Relaxed structures from a DFT study of anatase TiO2 with 2 Sc for Ti and 1 Mo for Ti in 8 formula units; lowest arrangement found, stress-free

They can include metastable forms, forms that only their symmetry keeps from distorting, and reference structures, such as a clean host or a free molecule. Many lattices were held, and may come from another functional. Learned potentials proposed many of the starting structures, and made any amorphous part.

A crystal, started in the anatase structure (MoSc2Ti5O16), loosely relaxed in PBEsol with the lattice free:
{"group": "P2", "cell": {"a": 5.391, "b": 5.399, "c": 9.825, "beta": 90.27}, "sites": [["Mo", "1d", 0.5, 0.004, 0.5], ["O", "2e", 0.0005, 0.9987, 0.2108], ["O", "2e", 0.0027, 0.498, 0.2877], ["O", "2e", 0.241, 0.2404, 0.9507], ["O", "2e", 0.2424, 0.7591, 0.0498], ["O", "2e", 0.2616, 0.7662, 0.4534], ["O", "2e", 0.2619, 0.2396, 0.5459], ["O", "2e", 0.4976, 0.9997, 0.7031], ["O", "2e", 0.4987, 0.5002, 0.7845], ["Sc", "1b", 0, 0.5046, 0.5], ["Sc", "1c", 0.5, 0.4994, 0], ["Ti", "1a", 0, 0.9989, 0], ["Ti", "2e", 0.2359, 0.2486, 0.7583], ["Ti", "2e", 0.253, 0.7372, 0.2422]]}

A crystal, started in the anatase structure (MoSc2Ti5O16), loosely relaxed in PBEsol with the lattice free:
{"group": "P2", "cell": {"a": 5.421, "b": 5.424, "c": 9.774, "beta": 91.08}, "sites": [["Mo", "1c", 0.5, 0.7868, 0], ["O", "2e", 0.0024, 0.7518, 0.2992], ["O", "2e", 0.0201, 0.2369, 0.1958], ["O", "2e", 0.2437, 0.002, 0.4597], ["O", "2e", 0.2524, 0.5082, 0.9651], ["O", "2e", 0.2532, 0.5, 0.5326], ["O", "2e", 0.2533, 0.002, 0.0163], ["O", "2e", 0.4774, 0.751, 0.1959], ["O", "2e", 0.4978, 0.2237, 0.6994], ["Sc", "2e", 0.2512, 0.4875, 0.747], ["Ti", "1a", 0, 0.2902, 0], ["Ti", "1b", 0, 0.7377, 0.5], ["Ti", "1d", 0.5, 0.2551, 0.5], ["Ti", "2e", 0.2406, 0.9973, 0.2665]]}

A crystal, started in the anatase structure (1 Mo, 16 O, 2 Sc and 5 Ti atoms), loosely relaxed in PBEsol with the lattice free:
24
Lattice="3.8537 3.8237 0.0424 3.8573 -3.8274 -0.0111 -0.039 -0.0666 -9.7236" pbc="T T T"
O 3.79 -2.107 -9.178
O 3.816 1.941 -9.152
O 3.902 -0.131 -7.6
O 3.856 3.736 -7.372
Mo 3.976 -2.145 -7.264
Ti 4.041 1.672 -7.238
O 1.979 -2.001 -6.973
O 1.91 1.788 -6.982
O 3.799 -1.897 -5.375
O 3.942 1.805 -5.32
Sc 1.967 1.898 -4.778
Ti 5.742 1.891 -4.734
O 1.898 -0.093 -4.388
O 5.87 0.037 -4.358
O 5.749 1.872 -2.778
O 5.74 -1.956 -2.742
Ti 5.72 -0.053 -2.404
Ti 1.941 -0.027 -2.419
O 3.829 -0.053 -2.098
O 3.828 3.73 -1.999
O 1.844 0.014 -0.465
O 5.808 0.017 -0.449
Ti 3.817 3.755 -0.129
Sc 3.816 0.01 -0.009

A crystal, started in the anatase structure (MoSc2Ti5O16), loosely relaxed in PBEsol with the lattice free:
{"group": "P2", "cell": {"a": 5.43, "b": 5.446, "c": 9.674, "beta": 90.65}, "sites": [["Mo", "1a", 0, 0.7306, 0], ["O", "2e", 0.0013, 0.7773, 0.1954], ["O", "2e", 0.0023, 0.2573, 0.7028], ["O", "2e", 0.2449, 0.5096, 0.9719], ["O", "2e", 0.2478, 0.0004, 0.0305], ["O", "2e", 0.2494, 0.5241, 0.5327], ["O", "2e", 0.2522, 0.026, 0.4601], ["O", "2e", 0.4828, 0.776, 0.2975], ["O", "2e", 0.4842, 0.2563, 0.1982], ["Sc", "2e", 0.2636, 0.5162, 0.7438], ["Ti", "1b", 0, 0.277, 0.5], ["Ti", "1c", 0.5, 0.2142, 0], ["Ti", "1d", 0.5, 0.7692, 0.5], ["Ti", "2e", 0.2489, 0.0274, 0.26]]}

A crystal, started in the anatase structure (MoSc2Ti5O16), relaxed in PBEsol with the lattice free:
{"group": "Cm", "cell": {"a": 7.633, "b": 7.618, "c": 9.83, "beta": 90.11}, "sites": [["Mo", "2a", 0.2495, 0.5, 0.2479], ["O", "2a", 0.0023, 0.5, 0.7225], ["O", "2a", 0.0074, 0, 0.7164], ["O", "2a", 0.0123, 0.5, 0.2904], ["O", "2a", 0.2356, 0, 0.458], ["O", "2a", 0.2509, 0.5, 0.0421], ["O", "2a", 0.2529, 0, 0.0336], ["O", "2a", 0.2572, 0.5, 0.4484], ["O", "2a", 0.4862, 0.5, 0.2907], ["O", "4b", 0.0012, 0.2479, 0.9579], ["O", "4b", 0.249, 0.262, 0.1989], ["O", "4b", 0.2512, 0.2527, 0.7955], ["O", "4b", 0.4918, 0.2579, 0.5572], ["Sc", "2a", 0.2471, 0, 0.2486], ["Sc", "2a", 0.4959, 0, 0.5092], ["Ti", "2a", 0.0053, 0, 0.5133], ["Ti", "4b", 0.0002, 0.2512, 0.7527], ["Ti", "4b", 0.2528, 0.2451, 0.99]]}

A crystal, started in the anatase structure (MoSc2Ti5O16), relaxed in r2SCAN+rVV10 with the lattice free:
{"group": "Cm", "cell": {"a": 7.642, "b": 7.629, "c": 9.813, "beta": 90.14}, "sites": [["Mo", "2a", 0.25, 0.5, 0.2479], ["O", "2a", 0.0013, 0.5, 0.7232], ["O", "2a", 0.0065, 0, 0.7168], ["O", "2a", 0.0129, 0.5, 0.2897], ["O", "2a", 0.2357, 0, 0.4585], ["O", "2a", 0.2504, 0.5, 0.0413], ["O", "2a", 0.2529, 0, 0.033], ["O", "2a", 0.2577, 0.5, 0.4489], ["O", "2a", 0.4862, 0.5, 0.2897], ["O", "4b", 0.001, 0.2476, 0.9583], ["O", "4b", 0.2493, 0.2623, 0.1993], ["O", "4b", 0.2509, 0.2528, 0.7953], ["O", "4b", 0.4928, 0.2579, 0.5569], ["Sc", "2a", 0.2475, 0, 0.2486], ["Sc", "2a", 0.4962, 0, 0.509], ["Ti", "2a", 0.0056, 0, 0.5136], ["Ti", "4b", 0.2522, 0.2453, 0.9901], ["Ti", "4b", 0.4998, 0.2486, 0.7527]]}

A crystal, started in the anatase structure (MoSc2Ti5O16), relaxed in LDA with the lattice free:
{"group": "Cm", "cell": {"a": 7.578, "b": 7.561, "c": 9.73, "beta": 90.17}, "sites": [["Mo", "2a", 0.249, 0.5, 0.2482], ["O", "2a", 0.0025, 0.5, 0.7228], ["O", "2a", 0.0081, 0, 0.7168], ["O", "2a", 0.0114, 0.5, 0.29], ["O", "2a", 0.2363, 0, 0.4585], ["O", "2a", 0.2516, 0.5, 0.0417], ["O", "2a", 0.2531, 0, 0.0331], ["O", "2a", 0.2565, 0.5, 0.4492], ["O", "2a", 0.4867, 0.5, 0.2919], ["O", "4b", 0.0016, 0.248, 0.9584], ["O", "4b", 0.249, 0.2614, 0.199], ["O", "4b", 0.2513, 0.2529, 0.7948], ["O", "4b", 0.4911, 0.258, 0.5565], ["Sc", "2a", 0.2468, 0, 0.2487], ["Sc", "2a", 0.4956, 0, 0.5093], ["Ti", "2a", 0.0053, 0, 0.5127], ["Ti", "4b", 0.0002, 0.251, 0.7526], ["Ti", "4b", 0.2528, 0.2451, 0.99]]}
